Relaxed surfaces of Sc4GaO (Cmcm)

Miller indices refer to the conventional cell with roughly a = 4.5 Å, b = 15.7 Å, c = 6.1 Å. A slab's termination, or an adsorbate's site, needn't be the most stable one. Unless it was free, the lattice is the bulk crystal's, which may come from another functional.

A (010) slab (4 Ga, 4 O and 16 Sc atoms), relaxed in r2SCAN with the first 12 atoms held:
24
Lattice="4.5176 0 0 0 6.0404 0 0 0 30.4218" pbc="T T F"
Sc 2.259 3.062 12.18
Sc 2.259 5.998 12.18
Sc 0 1.51 13.61
Ga 0 4.53 13.586
O 2.259 1.51 13.718
Sc 2.259 0 15.211
Sc 2.259 3.02 15.211
O 2.259 4.53 16.704
Ga 0 1.51 16.835
Sc 0 4.53 16.811
Sc 2.259 0.042 18.241
Sc 2.259 2.978 18.241
Sc 0 3.829 7.752
O 0 5.582 8.829
Sc 2.259 5.708 8.939
Ga 2.259 2.832 9.105
Sc 0 1.377 10.106
Sc 0 4.443 10.707
Sc 0 1.423 19.715
Sc 0 4.398 20.316
Ga 2.259 5.852 21.317
Sc 2.259 2.688 21.482
O 0 2.562 21.592
Sc 0 0.809 22.67

A (010) slab (4 Ga, 4 O and 16 Sc atoms), relaxed in r2SCAN with the first 10 atoms held:
24
Lattice="4.5176 0 0 0 6.0404 0 0 0 28.7217" pbc="T T F"
O 0 4.53 11.973
Ga 2.259 1.51 12.105
Sc 2.259 4.53 12.081
Sc 0 0.042 13.511
Sc 0 2.978 13.511
Sc 2.259 3.062 15.211
Sc 2.259 5.998 15.211
Sc 0 1.51 16.641
Ga 0 4.53 16.617
O 2.259 1.51 16.749
Sc 0 0.029 7.377
Sc 0 2.991 7.377
Ga 2.259 4.53 8.894
O 0 1.51 8.954
Sc 2.259 1.51 8.995
Sc 0 0.011 10.479
Sc 0 3.01 10.479
Sc 2.259 3.031 18.243
Sc 2.259 6.03 18.243
Sc 0 4.53 19.727
Ga 0 1.51 19.827
O 2.259 4.53 19.767
Sc 2.259 3.049 21.344
Sc 2.259 6.011 21.344

A (100) slab (10 Ga, 10 O and 40 Sc atoms), relaxed in r2SCAN with the first 12 atoms held:
60
Lattice="6.0404 0 0 0 15.5218 0 0 0 23.9353" pbc="T T F"
Sc 0 0 11.968
Sc 3.02 0 11.968
O 4.53 1.493 11.968
Sc 0.042 3.03 11.968
Sc 2.978 3.03 11.968
Ga 4.53 6.136 11.968
Sc 1.51 6.16 11.968
Ga 1.51 9.385 11.968
Sc 4.53 9.361 11.968
Sc 3.062 12.491 11.968
Sc 5.998 12.491 11.968
O 1.51 14.029 11.968
Sc 0.001 3.085 7.326
Sc 3.019 3.085 7.326
Sc 3.021 12.437 7.326
Sc 6.04 12.437 7.326
O 4.53 1.522 7.383
O 1.51 14 7.383
Sc 0 0 7.546
Sc 3.02 0 7.546
Sc 1.51 6.311 7.472
Sc 4.53 9.211 7.472
Ga 4.53 6.083 7.705
Ga 1.51 9.439 7.705
Ga 1.51 1.688 9.63
Ga 4.53 13.834 9.63
Sc 4.53 1.636 9.69
Sc 3.031 4.68 9.682
Sc 6.029 4.68 9.682
O 1.51 6.248 9.721
Sc 0 7.761 9.728
Sc 3.02 7.761 9.728
O 4.53 9.274 9.721
Sc 0.011 10.842 9.682
Sc 3.009 10.842 9.682
Sc 1.51 13.886 9.69
Sc 4.53 1.636 14.245
O 1.51 6.248 14.214
Sc 0 7.761 14.207
Sc 3.02 7.761 14.207
O 4.53 9.274 14.214
Sc 1.51 13.886 14.245
Ga 1.51 1.688 14.306
Sc 3.031 4.68 14.253
Sc 6.029 4.68 14.253
Sc 0.011 10.842 14.253
Sc 3.009 10.842 14.253
Ga 4.53 13.834 14.306
Ga 4.53 6.083 16.23
Ga 1.51 9.439 16.23
Sc 0 0 16.389
Sc 3.02 0 16.389
Sc 1.51 6.311 16.463
Sc 4.53 9.211 16.463
O 4.53 1.522 16.552
Sc 0.001 3.085 16.609
Sc 3.019 3.085 16.609
Sc 3.021 12.437 16.609
Sc 6.04 12.437 16.609
O 1.51 14 16.552

A (021) slab (6 Ga, 6 O and 24 Sc atoms), relaxed in r2SCAN with the first 12 atoms held:
36
Lattice="4.5176 0 0 -2.2588 9.8345 0 0 0 27.8611" pbc="T T F"
Sc 2.259 1.852 12.217
O 2.259 4.019 12.497
Sc 0 3.934 12.563
Sc 2.259 6.124 12.772
O 2.259 8.23 13.047
Sc 0 8.315 12.981
Sc 0 0.562 13.327
Sc 2.259 3.759 14.667
Ga 0 5.77 14.962
Sc 2.259 7.979 15.155
Ga 2.259 0.354 15.349
Sc 0 2.366 15.644
Sc 0 8.171 7.225
O 2.259 0.352 7.631
Sc 0 0.267 7.86
Sc 2.259 2.405 7.98
O 2.259 4.515 8.223
Sc 0 4.559 8.244
Sc 2.259 6.697 8.489
Sc 2.259 0.022 9.884
Ga 0 2.063 10.179
Sc 2.259 4.306 10.385
Ga 0 6.459 10.579
Sc 2.259 8.476 10.868
Sc 2.259 5.603 16.971
O 2.259 7.718 17.301
Sc 0 7.679 17.368
Sc 0 0.019 17.559
Sc 2.259 2.21 17.749
O 0 2.133 17.836
Sc 0 4.282 18.025
Sc 2.259 7.684 19.501
Ga 0 9.658 19.461
Ga 2.259 4.297 19.758
Sc 0 1.935 19.951
Sc 0 5.777 20.543

A (041) slab (16 Ga, 16 O and 64 Sc atoms), relaxed in r2SCAN with the first 36 atoms held:
96
Lattice="9.0353 0 0 -2.2588 14.3589 0 0 0 28.0499" pbc="T T F"
O 2.259 2.117 11.685
O 6.776 2.117 11.685
Sc 0 2.059 11.775
Sc 4.518 2.059 11.775
Sc 2.259 10.879 11.938
Sc 6.776 10.879 11.938
Sc 0 14.339 12.14
Sc 4.518 14.339 12.14
Ga 0 8.884 12.327
Ga 4.518 8.884 12.327
Sc 2.259 6.736 12.878
Sc 6.776 6.736 12.878
Ga 0 4.587 13.428
Ga 4.518 4.587 13.428
Sc 2.259 13.491 13.615
Sc 6.776 13.491 13.615
Sc 2.259 2.592 13.818
Sc 6.776 2.592 13.818
Sc 0 11.412 13.98
Sc 4.518 11.412 13.98
O 2.259 11.354 14.07
O 6.776 11.354 14.07
Sc 2.259 9.277 14.51
Sc 6.776 9.277 14.51
O 2.259 7.2 14.95
O 6.776 7.2 14.95
Sc 0 7.141 15.04
Sc 4.518 7.141 15.04
Sc 0 1.602 15.202
Sc 4.518 1.602 15.202
Sc 2.259 5.062 15.404
Sc 6.776 5.062 15.404
Ga 0 13.966 15.592
Ga 4.518 13.966 15.592
Sc 2.259 11.818 16.142
Sc 6.776 11.818 16.142
O 7.087 0.827 7.843
Sc 4.182 13.309 7.944
Sc 0.383 13.325 7.981
Sc 0.007 0.606 8.168
O -0.027 11.285 8.317
O 4.52 11.261 8.331
Sc 6.779 11.466 8.521
Sc 4.614 9.147 8.574
Sc -0.106 9.169 8.551
Sc 2.247 11.13 8.62
Sc 2.275 5.809 8.704
Sc 6.76 5.863 8.714
Ga 0.024 3.771 9.384
Ga 4.533 3.937 9.438
Sc 2.461 1.935 9.476
Sc 6.554 1.868 9.454
Sc 2.233 8.465 10.339
Ga 2.271 13.641 10.34
Sc 6.796 8.456 10.391
Sc 0.002 11.688 10.529
Sc 4.521 11.678 10.529
Ga 6.774 13.533 10.583
Sc 0 6.328 10.731
O 2.253 6.314 10.771
O 6.79 6.309 10.791
Sc 4.523 6.393 10.754
Sc 2.275 4.237 11.328
Sc 6.781 4.234 11.311
Ga 0.034 9.679 16.54
Ga 4.528 9.736 16.583
Sc -0.043 4.266 17.008
Sc 4.512 4.306 17.031
Sc 2.562 7.595 17.076
Sc 2.239 2.162 17.256
Sc 6.45 7.475 17.256
O -0.022 2.094 17.366
O 4.497 2.11 17.378
Sc 6.758 2.223 17.352
Sc 6.746 14.345 17.758
Sc 2.289 14.354 17.76
O 2.262 12.245 18.217
O 6.789 12.224 18.224
Sc 4.531 12.134 18.265
Sc 0.005 12.233 18.321
Ga 2.165 4.662 18.554
Sc 2.039 10.082 18.647
Ga 6.758 4.899 18.669
Sc 0.263 7.186 18.697
Sc 7.095 10.017 18.7
Sc 0.041 2.493 19.476
Sc 4.408 2.489 19.482
Sc 4.085 6.447 19.471
Ga 6.782 0.347 19.584
Ga 2.242 0.401 19.607
Sc 4.503 9.457 20.316
Sc 2.298 12.69 20.297
Sc 6.759 12.681 20.302
Sc 6.804 7.349 20.423
O 4.89 7.57 20.932
Sc 0.055 10.125 20.882
